Relaxed structures: R-3m Ti5Al2C3(0001) on Pm-3n W(100)

10 cells of Ti5Al2C3(0001) on 3 of W(100), with [10-10] along [010]; the film is strained by −1.3% and −5.0% in the plane and +1.8% along its normal. The learned potential PET-MAD placed the film on the substrate, for up to three pairs of terminations. DFT then relaxed up to 6 Å on each side of the interface, with the rest of the substrate held and the rest of the film rigid, and the same atoms of each slab alone.

The interface (20 Al, 30 C, 50 Ti and 60 W atoms), relaxed in r2SCAN+rVV10:
160
Lattice="5.037 0 0 0 15.1111 0 0 0 40.96" pbc="T T F"
W 5.032 2.516 6.747
W 5.032 7.553 6.747
W 5.032 12.59 6.747
W 0.002 0 7.71
W 0.002 5.037 7.71
W 0.002 10.074 7.71
W 2.521 1.248 7.95
W 2.522 3.786 7.951
W 2.521 6.285 7.95
W 2.522 8.823 7.951
W 2.521 11.322 7.95
W 2.522 13.86 7.951
W 0 2.517 9.126
W 0 7.554 9.126
W 0 12.591 9.126
W 1.252 0 10.376
W 2.519 2.519 10.398
W 1.252 5.037 10.376
W 3.79 5.035 10.376
W 2.519 7.556 10.398
W 1.252 10.074 10.376
W 3.79 10.072 10.376
W 2.519 12.593 10.398
W 3.79 15.109 10.376
W 0.001 2.517 11.663
W 0.001 7.554 11.663
W 0.001 12.591 11.663
W 0 0 12.903
W 2.519 1.259 12.903
W 2.519 3.778 12.903
W 0 5.037 12.903
W 2.519 6.296 12.903
W 2.519 8.815 12.903
W 0 10.074 12.903
W 2.519 11.333 12.903
W 2.519 13.852 12.903
W 5.023 2.521 14.245
W 5.029 7.555 14.242
W 0.024 12.593 14.243
W 1.27 0.003 15.382
W 3.793 0.008 15.381
W 2.492 2.524 15.385
W 1.22 5.037 15.384
W 3.739 5.036 15.393
W 2.503 7.551 15.385
W 1.278 10.075 15.383
W 3.801 10.067 15.379
W 2.568 12.594 15.378
W 4.981 2.518 16.93
W 5.004 7.555 16.922
W 0.089 12.591 16.905
W 2.63 11.347 17.746
W 2.539 1.253 17.779
W 2.357 3.767 17.777
W 2.372 6.312 17.78
W 2.583 8.822 17.776
W 2.594 13.834 17.753
W 4.873 5.044 17.907
W 0.095 10.073 17.884
W 0.055 15.104 17.882
Ti 3.877 12.66 20.148
Ti 1.311 2.107 20.172
Ti 3.843 3.59 20.187
Ti 1.351 5.098 20.235
Ti 3.848 6.618 20.178
Ti 1.314 8.098 20.177
Ti 1.333 11.118 20.22
Ti 1.337 14.213 20.225
Ti 3.828 0.552 20.259
Ti 3.829 9.656 20.262
C 3.001 2.092 21.339
C 0.492 3.592 21.339
C 3.04 5.105 21.346
C 0.494 6.613 21.334
C 3.003 8.114 21.337
C 3.022 11.167 21.344
C 0.511 12.662 21.307
C 3.025 14.155 21.348
C 0.498 0.583 21.359
C 0.499 9.628 21.357
Ti 2.181 0.579 22.645
Ti 4.697 2.084 22.633
Ti 2.182 3.593 22.634
Ti 4.702 5.105 22.636
Ti 2.183 6.614 22.632
Ti 4.699 8.124 22.632
Ti 2.18 9.631 22.645
Ti 4.706 11.151 22.634
Ti 2.186 12.661 22.625
Ti 4.705 14.169 22.635
C 3.865 0.57 23.947
C 1.345 2.084 23.947
C 3.865 3.595 23.949
C 1.347 5.104 23.948
C 3.865 6.614 23.948
C 1.346 8.124 23.946
C 3.865 9.639 23.946
C 1.349 11.149 23.948
C 3.869 12.66 23.942
C 1.349 14.172 23.949
Ti 0.518 0.571 25.056
Ti 3.037 2.082 25.056
Ti 0.518 3.593 25.056
Ti 3.037 5.104 25.056
Ti 0.518 6.616 25.056
Ti 3.037 8.127 25.056
Ti 0.518 9.638 25.056
Ti 3.037 11.149 25.056
Ti 0.518 12.66 25.056
Ti 3.037 14.171 25.056
Al 2.205 0.573 27.362
Al 4.723 2.084 27.362
Al 2.205 3.595 27.362
Al 4.723 5.106 27.362
Al 2.205 6.618 27.362
Al 4.723 8.129 27.362
Al 2.205 9.64 27.362
Al 4.723 11.151 27.362
Al 2.205 12.662 27.362
Al 4.723 14.173 27.362
Ti 0.518 0.568 29.635
Ti 3.037 2.079 29.635
Ti 0.518 3.591 29.635
Ti 3.037 5.102 29.635
Ti 0.518 6.613 29.635
Ti 3.037 8.124 29.635
Ti 0.518 9.635 29.635
Ti 3.037 11.146 29.635
Ti 0.518 12.657 29.635
Ti 3.037 14.168 29.635
C 3.868 0.567 30.805
C 1.35 2.078 30.805
C 3.868 3.589 30.805
C 1.35 5.101 30.805
C 3.868 6.612 30.805
C 1.35 8.123 30.805
C 3.868 9.634 30.805
C 1.35 11.145 30.805
C 3.868 12.656 30.805
C 1.35 14.167 30.805
Ti 2.183 0.567 31.987
Ti 4.701 2.079 31.987
Ti 2.183 3.59 31.987
Ti 4.701 5.101 31.987
Ti 2.183 6.612 31.987
Ti 4.701 8.123 31.987
Ti 2.183 9.634 31.987
Ti 4.701 11.145 31.987
Ti 2.183 12.656 31.987
Ti 4.701 14.167 31.987
Al 0.491 0.568 34.249
Al 3.009 2.079 34.249
Al 0.491 3.59 34.249
Al 3.009 5.101 34.249
Al 0.491 6.612 34.249
Al 3.009 8.123 34.249
Al 0.491 9.634 34.249
Al 3.009 11.146 34.249
Al 0.491 12.657 34.249
Al 3.009 14.168 34.249

The strained slab of R-3m Ti5Al2C3(0001) alone (20 Al, 30 C and 50 Ti atoms), relaxed in r2SCAN+rVV10:
100
Lattice="5.037 0 0 0 15.1111 0 0 0 28" pbc="T T F"
Ti 3.848 0.571 7.019
Ti 1.33 2.082 7.019
Ti 3.848 3.594 7.019
Ti 1.33 5.105 7.019
Ti 3.848 6.615 7.019
Ti 1.33 8.127 7.019
Ti 3.848 9.638 7.019
Ti 1.33 11.149 7.019
Ti 3.848 12.66 7.019
Ti 1.33 14.171 7.019
C 0.501 0.571 8.099
C 3.02 2.082 8.099
C 0.501 3.594 8.099
C 3.02 5.105 8.099
C 0.501 6.616 8.099
C 3.02 8.127 8.099
C 0.501 9.638 8.099
C 3.02 11.149 8.099
C 0.501 12.66 8.099
C 3.02 14.171 8.099
Ti 2.184 0.571 9.426
Ti 4.703 2.082 9.426
Ti 2.184 3.594 9.426
Ti 4.703 5.105 9.426
Ti 2.184 6.616 9.426
Ti 4.703 8.127 9.426
Ti 2.184 9.638 9.426
Ti 4.703 11.149 9.426
Ti 2.184 12.66 9.426
Ti 4.703 14.171 9.426
C 3.868 0.571 10.727
C 1.35 2.082 10.727
C 3.868 3.594 10.727
C 1.35 5.105 10.727
C 3.868 6.616 10.727
C 1.35 8.127 10.727
C 3.868 9.638 10.727
C 1.35 11.149 10.727
C 3.868 12.66 10.727
C 1.35 14.171 10.727
Ti 0.52 0.571 11.835
Ti 3.039 2.082 11.835
Ti 0.52 3.594 11.835
Ti 3.039 5.105 11.835
Ti 0.52 6.616 11.835
Ti 3.039 8.127 11.835
Ti 0.52 9.638 11.835
Ti 3.039 11.149 11.835
Ti 0.52 12.66 11.835
Ti 3.039 14.171 11.835
Al 2.207 0.573 14.141
Al 4.726 2.084 14.141
Al 2.207 3.596 14.141
Al 4.726 5.107 14.141
Al 2.207 6.618 14.141
Al 4.726 8.129 14.141
Al 2.207 9.64 14.141
Al 4.726 11.151 14.141
Al 2.207 12.662 14.141
Al 4.726 14.173 14.141
Ti 0.521 0.569 16.414
Ti 3.039 2.08 16.414
Ti 0.521 3.591 16.414
Ti 3.039 5.102 16.414
Ti 0.521 6.613 16.414
Ti 3.039 8.124 16.414
Ti 0.521 9.635 16.414
Ti 3.039 11.146 16.414
Ti 0.521 12.657 16.414
Ti 3.039 14.169 16.414
C 3.871 0.567 17.584
C 1.352 2.079 17.584
C 3.871 3.59 17.584
C 1.352 5.101 17.584
C 3.871 6.612 17.584
C 1.352 8.123 17.584
C 3.871 9.634 17.584
C 1.352 11.145 17.584
C 3.871 12.656 17.584
C 1.352 14.167 17.584
Ti 2.185 0.568 18.766
Ti 4.703 2.079 18.766
Ti 2.185 3.59 18.766
Ti 4.703 5.101 18.766
Ti 2.185 6.612 18.766
Ti 4.703 8.123 18.766
Ti 2.185 9.634 18.766
Ti 4.703 11.145 18.766
Ti 2.185 12.656 18.766
Ti 4.703 14.168 18.766
Al 0.493 0.568 21.028
Al 3.012 2.079 21.028
Al 0.493 3.59 21.028
Al 3.012 5.101 21.028
Al 0.493 6.612 21.028
Al 3.012 8.123 21.028
Al 0.493 9.635 21.028
Al 3.012 11.146 21.028
Al 0.493 12.657 21.028
Al 3.012 14.168 21.028

The interface (20 Al, 30 C, 50 Ti and 60 W atoms), relaxed in r2SCAN+rVV10:
160
Lattice="5.037 0 0 0 15.1111 0 0 0 40.32" pbc="T T F"
W 2.52 2.518 6.668
W 2.52 7.556 6.668
W 2.52 12.592 6.668
W 3.787 0.003 6.789
W 1.271 5.031 6.792
W 3.787 5.04 6.789
W 1.271 10.068 6.792
W 3.787 10.077 6.789
W 1.271 15.105 6.792
W 0 2.517 7.652
W 0 7.554 7.652
W 0 12.591 7.652
W 0.002 0 9.126
W 2.518 1.267 9.12
W 2.521 3.767 9.12
W 0.002 5.037 9.126
W 2.518 6.304 9.12
W 2.521 8.804 9.12
W 0.002 10.074 9.126
W 2.518 11.341 9.12
W 2.521 13.841 9.12
W 0.001 2.519 10.293
W 0.001 7.556 10.293
W 0.001 12.592 10.293
W 1.259 0 11.596
W 3.778 0 11.596
W 2.519 2.519 11.596
W 1.259 5.037 11.596
W 3.778 5.037 11.596
W 2.519 7.556 11.596
W 1.259 10.074 11.596
W 3.778 10.074 11.596
W 2.519 12.593 11.596
W 5.031 2.519 12.796
W 0.002 7.556 12.789
W 0.003 12.592 12.79
W 0.011 0.001 14.121
W 0.012 5.036 14.121
W 2.529 8.806 14.15
W 5.032 10.074 14.13
W 2.528 11.342 14.148
W 2.523 1.267 14.152
W 2.523 3.771 14.152
W 2.523 6.296 14.155
W 2.523 13.852 14.154
W 0.002 2.519 15.291
W 0.013 7.551 15.264
W 0.013 12.597 15.262
W 3.742 0.013 16.604
W 3.74 5.024 16.601
W 1.244 10.076 16.566
W 1.212 5.058 16.684
W 3.779 10.074 16.691
W 1.214 15.088 16.676
W 2.538 2.517 16.816
W 2.569 7.577 16.806
W 2.571 12.573 16.801
W 0.052 7.519 17.628
W 0.05 12.628 17.628
W 0.106 2.519 17.657
Ti 1.711 10.041 19.514
Ti 1.732 1.011 19.563
Ti 1.734 3.972 19.568
Ti 4.272 5.513 19.555
Ti 1.752 6.999 19.613
Ti 1.752 13.09 19.615
Ti 4.269 14.576 19.559
Ti 4.194 8.546 19.697
Ti 4.198 11.544 19.688
Ti 4.179 2.489 19.779
C 0.897 5.498 20.71
C 0.897 8.533 20.72
C 0.897 11.554 20.717
C 0.896 14.593 20.709
C 3.4 0.941 20.751
C 0.907 2.49 20.766
C 3.402 4.039 20.752
C 3.419 7.004 20.764
C 3.366 10.046 20.758
C 3.419 13.084 20.764
Ti 0.063 0.972 22.045
Ti 0.063 4.006 22.046
Ti 2.577 5.511 22.032
Ti 0.064 7.016 22.042
Ti 2.565 8.528 22.041
Ti 0.061 10.045 22.035
Ti 2.566 11.562 22.041
Ti 0.064 13.073 22.042
Ti 2.576 14.578 22.032
Ti 2.562 2.489 22.064
C 4.258 5.514 23.348
C 4.257 8.533 23.349
C 1.737 10.045 23.347
C 4.257 11.556 23.348
C 4.258 14.576 23.347
C 1.741 0.975 23.35
C 4.258 2.489 23.352
C 1.741 4.003 23.351
C 1.739 7.023 23.352
C 1.739 13.066 23.351
Ti 3.429 0.978 24.459
Ti 0.91 2.489 24.459
Ti 3.429 4 24.459
Ti 0.91 5.511 24.459
Ti 3.429 7.023 24.459
Ti 0.91 8.534 24.459
Ti 3.429 10.045 24.459
Ti 0.91 11.556 24.459
Ti 3.429 13.067 24.459
Ti 0.91 14.578 24.459
Al 0.078 0.98 26.764
Al 2.597 2.491 26.764
Al 0.078 4.002 26.764
Al 2.597 5.513 26.764
Al 0.078 7.024 26.764
Al 2.597 8.536 26.764
Al 0.078 10.047 26.764
Al 2.597 11.558 26.764
Al 0.078 13.069 26.764
Al 2.597 14.58 26.764
Ti 3.429 0.975 29.038
Ti 0.911 2.486 29.038
Ti 3.429 3.997 29.038
Ti 0.911 5.509 29.038
Ti 3.429 7.02 29.038
Ti 0.911 8.531 29.038
Ti 3.429 10.042 29.038
Ti 0.911 11.553 29.038
Ti 3.429 13.064 29.038
Ti 0.911 14.575 29.038
C 1.742 0.974 30.208
C 4.261 2.485 30.208
C 1.742 3.996 30.208
C 4.261 5.507 30.208
C 1.742 7.019 30.208
C 4.261 8.53 30.208
C 1.742 10.041 30.208
C 4.261 11.552 30.208
C 1.742 13.063 30.208
C 4.261 14.574 30.208
Ti 0.056 0.974 31.39
Ti 2.575 2.485 31.39
Ti 0.056 3.997 31.39
Ti 2.575 5.508 31.39
Ti 0.056 7.019 31.39
Ti 2.575 8.53 31.39
Ti 0.056 10.041 31.39
Ti 2.575 11.552 31.39
Ti 0.056 13.063 31.39
Ti 2.575 14.574 31.39
Al 3.401 0.975 33.652
Al 0.883 2.486 33.652
Al 3.401 3.997 33.652
Al 0.883 5.508 33.652
Al 3.401 7.019 33.652
Al 0.883 8.53 33.652
Al 3.401 10.041 33.652
Al 0.883 11.553 33.652
Al 3.401 13.064 33.652
Al 0.883 14.575 33.652

The interface (20 Al, 30 C, 50 Ti and 60 W atoms), relaxed in r2SCAN+rVV10:
160
Lattice="5.037 0 0 0 15.1111 0 0 0 40.32" pbc="T T F"
W 2.52 2.518 6.928
W 2.52 7.556 6.928
W 2.52 12.592 6.928
W 3.787 0.003 7.049
W 3.787 5.04 7.049
W 3.787 10.077 7.049
W 1.271 5.031 7.052
W 1.271 10.068 7.052
W 1.271 15.105 7.052
W 0 2.517 7.912
W 0 7.554 7.912
W 0 12.591 7.912
W 0.002 0 9.386
W 2.518 1.267 9.38
W 2.521 3.767 9.38
W 0.002 5.037 9.386
W 2.518 6.304 9.38
W 2.521 8.804 9.38
W 0.002 10.074 9.386
W 2.518 11.341 9.38
W 2.521 13.841 9.38
W 0.001 2.519 10.553
W 0.001 7.556 10.553
W 0.001 12.592 10.553
W 1.259 0 11.856
W 3.778 0 11.856
W 2.519 2.519 11.856
W 1.259 5.037 11.856
W 3.778 5.037 11.856
W 2.519 7.556 11.856
W 1.259 10.074 11.856
W 3.778 10.074 11.856
W 2.519 12.593 11.856
W 5.034 12.593 13.039
W 5.035 2.525 13.127
W 5.035 7.549 13.127
W 5.035 0.018 14.373
W 2.513 1.264 14.366
W 2.519 3.781 14.386
W 0.001 5.037 14.4
W 2.519 6.293 14.386
W 2.514 8.81 14.366
W 5.035 10.056 14.373
W 2.52 11.327 14.358
W 2.52 13.858 14.358
W 0.017 12.592 15.496
W 5.032 2.531 15.695
W 5.033 7.543 15.695
W 3.72 0.031 16.845
W 3.721 10.043 16.845
W 2.578 12.593 16.816
W 1.204 0.024 16.879
W 2.513 2.529 16.858
W 1.295 5.037 16.895
W 3.809 5.037 16.918
W 2.514 7.545 16.858
W 1.205 10.05 16.878
W 0.112 12.592 17.867
W 5.026 2.549 18.307
W 5.027 7.526 18.307
Al 2.372 1.314 19.194
Al 2.628 3.777 19.2
Al 2.628 6.298 19.201
Al 2.374 8.761 19.193
Al 2.174 11.269 19.206
Al 2.172 13.916 19.208
Al 4.789 0.034 19.344
Al 4.791 10.042 19.343
Al 0.164 5.038 19.356
Al 4.201 12.593 20.018
Ti 3.716 2.007 21.59
Ti 1.183 3.513 21.606
Ti 3.682 5.035 21.63
Ti 1.184 6.558 21.607
Ti 3.716 8.065 21.59
Ti 1.2 0.495 21.652
Ti 1.2 9.576 21.652
Ti 1.218 12.591 21.661
Ti 3.672 11.019 21.78
Ti 3.672 14.164 21.781
C 0.356 2.021 22.726
C 2.87 3.522 22.729
C 0.355 5.036 22.731
C 2.871 6.549 22.729
C 0.356 8.05 22.726
C 2.866 0.554 22.802
C 2.866 9.517 22.802
C 0.368 11.073 22.788
C 2.871 12.591 22.834
C 0.368 14.109 22.788
Ti 4.556 3.53 24.047
Ti 4.556 6.541 24.047
Ti 4.563 0.522 24.082
Ti 2.039 2.032 24.062
Ti 2.036 5.036 24.051
Ti 2.039 8.04 24.062
Ti 4.563 9.549 24.081
Ti 2.034 11.069 24.095
Ti 4.564 12.591 24.095
Ti 2.034 14.113 24.095
C 1.204 0.502 25.371
C 3.723 2.013 25.371
C 1.204 3.524 25.371
C 3.723 5.035 25.371
C 1.204 6.547 25.371
C 3.723 8.058 25.371
C 1.204 9.569 25.371
C 3.723 11.08 25.371
C 1.204 12.591 25.371
C 3.723 14.102 25.371
Ti 2.891 0.502 26.49
Ti 0.373 2.013 26.49
Ti 2.891 3.525 26.49
Ti 0.373 5.036 26.49
Ti 2.891 6.547 26.49
Ti 0.373 8.058 26.49
Ti 2.891 9.569 26.49
Ti 0.373 11.08 26.49
Ti 2.891 12.591 26.49
Ti 0.373 14.102 26.49
Al 4.578 0.504 28.795
Al 2.059 2.015 28.795
Al 4.578 3.526 28.795
Al 2.059 5.038 28.795
Al 4.578 6.549 28.795
Al 2.059 8.06 28.795
Al 4.578 9.571 28.795
Al 2.059 11.082 28.795
Al 4.578 12.593 28.795
Al 2.059 14.104 28.795
Ti 2.889 0.499 31.072
Ti 0.371 2.01 31.072
Ti 2.889 3.521 31.072
Ti 0.371 5.032 31.072
Ti 2.889 6.543 31.072
Ti 0.371 8.055 31.072
Ti 2.889 9.566 31.072
Ti 0.371 11.077 31.072
Ti 2.889 12.588 31.072
Ti 0.371 14.099 31.072
C 1.2 0.497 32.24
C 3.718 2.008 32.24
C 1.2 3.519 32.24
C 3.718 5.03 32.24
C 1.2 6.542 32.24
C 3.718 8.053 32.24
C 1.2 9.564 32.24
C 3.718 11.075 32.24
C 1.2 12.586 32.24
C 3.718 14.097 32.24
Ti 4.551 0.497 33.425
Ti 2.033 2.008 33.425
Ti 4.551 3.519 33.425
Ti 2.033 5.03 33.425
Ti 4.551 6.541 33.425
Ti 2.033 8.052 33.425
Ti 4.551 9.563 33.425
Ti 2.033 11.075 33.425
Ti 4.551 12.586 33.425
Ti 2.033 14.097 33.425

The strained slab of R-3m Ti5Al2C3(0001) alone (20 Al, 30 C and 50 Ti atoms), relaxed in r2SCAN+rVV10:
100
Lattice="5.037 0 0 0 15.1111 0 0 0 28" pbc="T T F"
Al 4.484 0.5 6.984
Al 1.966 2.01 6.985
Al 4.484 3.523 6.985
Al 1.966 5.033 6.984
Al 4.484 6.544 6.985
Al 1.966 8.055 6.985
Al 4.485 9.566 6.984
Al 1.966 11.077 6.985
Al 4.484 12.589 6.985
Al 1.966 14.1 6.985
Ti 1.151 0.5 9.257
Ti 3.669 2.011 9.257
Ti 1.151 3.522 9.257
Ti 3.669 5.033 9.257
Ti 1.151 6.544 9.257
Ti 3.669 8.055 9.257
Ti 1.151 9.566 9.257
Ti 3.669 11.078 9.257
Ti 1.151 12.589 9.257
Ti 3.669 14.1 9.257
C 2.838 0.5 10.375
C 0.32 2.011 10.375
C 2.838 3.522 10.375
C 0.32 5.033 10.375
C 2.838 6.544 10.375
C 0.32 8.055 10.375
C 2.839 9.567 10.375
C 0.32 11.078 10.375
C 2.838 12.589 10.375
C 0.32 14.1 10.375
Ti 4.522 0.5 11.673
Ti 2.004 2.011 11.673
Ti 4.522 3.522 11.673
Ti 2.004 5.033 11.673
Ti 4.522 6.544 11.673
Ti 2.004 8.055 11.673
Ti 4.522 9.566 11.673
Ti 2.004 11.078 11.673
Ti 4.522 12.589 11.673
Ti 2.004 14.1 11.673
C 1.169 0.5 12.976
C 3.687 2.011 12.976
C 1.169 3.522 12.976
C 3.687 5.033 12.976
C 1.169 6.544 12.976
C 3.687 8.056 12.976
C 1.169 9.567 12.976
C 3.687 11.078 12.976
C 1.169 12.589 12.976
C 3.687 14.1 12.976
Ti 2.856 0.5 14.095
Ti 0.337 2.011 14.095
Ti 2.856 3.522 14.095
Ti 0.337 5.033 14.095
Ti 2.856 6.545 14.095
Ti 0.337 8.056 14.095
Ti 2.856 9.567 14.095
Ti 0.337 11.078 14.095
Ti 2.856 12.589 14.095
Ti 0.337 14.1 14.095
Al 4.542 0.502 16.4
Al 2.024 2.013 16.4
Al 4.542 3.524 16.4
Al 2.024 5.035 16.4
Al 4.542 6.547 16.4
Al 2.024 8.058 16.4
Al 4.542 9.569 16.4
Al 2.024 11.08 16.4
Al 4.542 12.591 16.4
Al 2.024 14.102 16.4
Ti 2.854 0.497 18.676
Ti 0.335 2.008 18.676
Ti 2.854 3.519 18.676
Ti 0.335 5.03 18.676
Ti 2.854 6.541 18.676
Ti 0.335 8.052 18.676
Ti 2.854 9.563 18.676
Ti 0.335 11.075 18.676
Ti 2.854 12.586 18.676
Ti 0.335 14.097 18.676
C 1.164 0.495 19.845
C 3.683 2.006 19.845
C 1.164 3.517 19.845
C 3.683 5.028 19.845
C 1.164 6.539 19.845
C 3.683 8.05 19.845
C 1.164 9.562 19.845
C 3.683 11.073 19.845
C 1.164 12.584 19.845
C 3.683 14.095 19.845
Ti 4.516 0.495 21.03
Ti 1.997 2.006 21.03
Ti 4.516 3.517 21.03
Ti 1.997 5.028 21.03
Ti 4.516 6.539 21.03
Ti 1.997 8.05 21.03
Ti 4.516 9.561 21.03
Ti 1.997 11.072 21.03
Ti 4.516 12.584 21.03
Ti 1.997 14.095 21.03
